Relaxed structures from a DFT study of the gas-phase ligand exchange TaBr5 + Zn(C2H5)2 → Ta(C2H5)Br4 + Zn(C2H5)Br

They can include metastable forms and fragments. Learned potentials proposed many of the starting structures.

The products' complex (5 Br, 4 C, 10 H, 1 Ta and 1 Zn atoms, singlet), relaxed in ωB97X-D3(BJ):
21
pbc="F F F"
Ta -0.224 1.282 1.904
Br 0.051 3.656 2.303
Br -0.541 -1.226 1.153
Br -2.696 1.44 0.998
Br -0.948 0.761 4.156
Br 0.375 1.713 -0.591
Zn -1.577 0.046 -0.784
C 1.779 0.603 2.168
H 1.65 -0.206 2.909
H 2.161 1.474 2.742
C 2.766 0.179 1.088
H 2.341 -0.626 0.47
H 3.015 1.017 0.422
H 3.703 -0.192 1.534
C -2.189 -0.735 -2.476
H -2.302 0.079 -3.213
H -3.198 -1.154 -2.325
C -1.234 -1.812 -3.009
H -0.225 -1.408 -3.194
H -1.588 -2.247 -3.96
H -1.12 -2.645 -2.295
